Relaxed structures: amorphous Sn50In36Al14 oxide

A learned potential made each cell by melting and quenching, and DFT then relaxed it at 0 K.

A cell of the glass, with its volume free (Al5In13O63Sn18), relaxed in r2SCAN+rVV10:
99
Lattice="10.7297 0 0 0 10.7297 0 0 0 10.7297" pbc="T T T"
O 0.725 1.175 0.008
O 3.709 1.451 0.117
O 0.428 3.962 0.192
O 6.103 0.163 0.393
In 2.674 8.278 0.436
O 9.757 8.287 0.372
Sn 2.027 2.553 0.611
Sn 10.594 10.218 0.579
O 2.855 4.401 0.725
O 5.806 3.205 0.764
Al 1.277 5.426 1.058
O 5.305 6.286 1.067
O 4.538 8.95 1.176
O 10.039 5.881 1.353
O 8.124 4.23 1.735
O 1.522 9.617 1.71
O 7.966 1.586 1.758
Al 9.265 7.418 1.835
In 4.466 0.436 1.945
O 2.05 6.872 1.931
In 4.469 4.663 1.951
Al 6.872 2.969 2.322
O 2.843 2.071 2.413
O 7.657 7.657 2.541
O 9.848 10.248 2.48
In 5.415 7.759 2.751
In 9.843 4.147 2.93
O 1.228 4.653 2.858
O 10.419 2.121 2.952
O 5.692 1.621 3.091
O 5.816 4.124 3.391
O 10.098 7.72 3.396
Sn 8.782 0.911 3.52
Sn 0.666 9.343 3.512
O 4.282 9.697 3.53
O 4.118 6.144 3.73
Sn 2.133 6.281 3.834
In 1.504 2.14 3.94
O 7.875 2.727 3.897
O 7.762 10.088 4.34
O 1.612 0.119 4.422
Sn 8.196 8.155 4.489
O 1.911 8.178 4.606
Sn 5.235 2.705 4.705
O 6.276 7.399 4.761
O 9.748 4.384 4.948
Sn 3.398 10.277 5.192
O 3.652 1.607 5.282
O 10.259 9.41 5.375
O 9.402 1.402 5.525
O 1.163 5.8 5.492
O 1.305 2.944 5.759
Sn 8.349 3.168 5.796
O 4.354 4.181 5.885
Sn 5.427 5.976 5.928
O 8.979 7.063 6.016
O 6.565 2.053 6.088
In 0.331 7.618 6.136
Al 0.352 4.368 6.184
O 7.099 4.746 6.156
O 5.098 9.899 6.291
O 3.83 6.963 6.711
Sn 9.783 10.655 6.845
In 2.949 2.96 7.026
O 2.618 9.838 7.053
O 9.597 3.856 7.333
Sn 6.041 0.632 7.409
O 7.936 10.647 7.527
In 8.214 5.781 7.621
O 1.389 4.446 7.746
O 6.309 6.781 7.764
Sn 4.181 8.678 7.792
O 0.328 0.917 7.937
O 1.362 7.4 7.861
O 4.306 1.631 7.993
O 9.716 8.759 8.058
In 2.686 5.862 8.501
O 5.875 9.696 8.643
In 2.163 0.281 8.921
In 0.093 2.847 8.882
O 6.591 1.914 9.001
In 7.926 9.067 9.038
O 2.187 2.446 9.096
O 4.49 4.585 9.067
O 9.639 6.019 9.181
O 4.032 7.273 9.391
Sn 0.094 7.632 9.39
O 7.326 5.046 9.61
O 3.657 9.696 9.62
Sn 4.867 2.706 9.746
Sn 5.76 6.252 9.813
O 1.084 9.348 9.883
O 8.996 2.802 9.951
O 8.921 10.6 10.183
O 1.533 6.51 10.301
O 6.659 8.067 10.324
Al 5.385 9.458 10.404
Sn 7.685 1.354 10.583
Sn 8.991 4.676 10.703

A cell of the glass, with its volume free (Al5In13O63Sn18), relaxed in r2SCAN+rVV10:
99
Lattice="10.8874 0 0 0 10.8874 0 0 0 10.8874" pbc="T T T"
O 10.414 6.397 0.022
O 7.712 8.599 0.107
Sn 3.369 6.964 0.245
In 3.398 3.141 0.612
O 4.23 5.097 0.583
In 3.452 10.822 0.822
O 7.088 5.788 0.991
O 7.901 2.011 1.108
Sn 5.988 8.861 1.165
O 5.663 10.834 1.349
Al 5.724 4.728 1.447
O 3.896 8.708 1.392
O 0.222 4.074 1.482
O 5.475 3.016 1.655
In 10.351 10.007 1.681
Al 6.356 1.518 1.923
In 9.727 2.573 1.966
O 2.284 6.63 1.96
O 3.001 1.726 2.097
In 0.155 6.201 2.055
O 0.14 1.031 2.178
O 2.111 10.184 2.422
O 0.266 8.302 2.451
O 8.554 10.469 2.574
O 9.065 5.949 2.739
Al 7.384 6.457 2.74
O 6.793 8.127 2.798
O 5.843 5.476 3.044
Sn 2.295 8.308 3.04
Sn 1.743 0.978 3.434
O 6.546 1.198 3.676
O 9.211 3.208 3.808
O 4.05 7.849 3.995
O 0.414 5.578 4.105
Sn 7.91 10.407 4.367
Sn 9.395 5.136 4.59
O 1.282 2.38 4.727
O 7.563 6.253 4.732
O 3.665 10.8 4.779
O 0.279 10.884 4.75
Sn 5.481 6.04 4.893
O 1.53 8.195 5.016
Sn 5.274 1.137 5.209
O 3.598 5.484 5.18
O 3.926 2.537 5.319
In 10.193 1.971 5.368
O 6.196 10.089 5.352
O 9.027 8.993 5.491
Sn 4.473 9.053 5.455
O 8.438 0.92 5.707
In 1.609 6.05 5.661
Sn 0.103 9.312 5.892
O 9.807 3.851 6.106
Al 3.983 4.05 6.182
O 5.75 4.502 6.187
O 5.747 7.548 6.207
O 9.644 6.301 6.42
In 2.185 2.011 6.631
O 2.12 4.134 6.668
In 7.948 7.505 6.668
O 6.149 1.355 7.011
O 3.692 8.765 7.25
Al 7.902 1.099 7.428
O 0.334 1.603 7.415
O 3.38 0.665 7.588
O 1.783 6.653 7.605
Sn 9.227 4.655 7.785
O 0.795 9.5 7.764
O 8.396 2.735 8.016
O 4.058 3.578 7.999
O 9.246 10.81 7.985
O 6.961 8.776 8.132
O 7.593 5.857 8.232
In 5.865 4.653 8.324
Sn 2.508 4.92 8.531
O 4.41 6.178 8.543
O 0.139 4.916 8.558
Sn 5.125 8.092 8.582
Sn 2.68 9.947 8.614
In 5.093 1.295 8.838
O 9.376 7.881 8.866
Sn 10.852 0.667 9.148
In 0.547 7.389 9.168
O 7.282 0.653 9.301
Sn 8.359 9.629 9.398
O 4.59 9.931 9.438
O 6.172 3.177 9.714
O 1.933 3.379 9.908
O 2.329 8.371 9.911
O 1.702 0.169 9.983
Sn 8.02 2.513 10.043
O 8.889 4.413 10.027
O 1.939 5.876 10.215
O 10.124 2.208 10.29
Sn 0.129 4.241 10.419
In 8.354 6.53 10.391
O 4.059 1.481 10.53
O 9.947 10.273 10.523
O 5.31 7.531 10.557
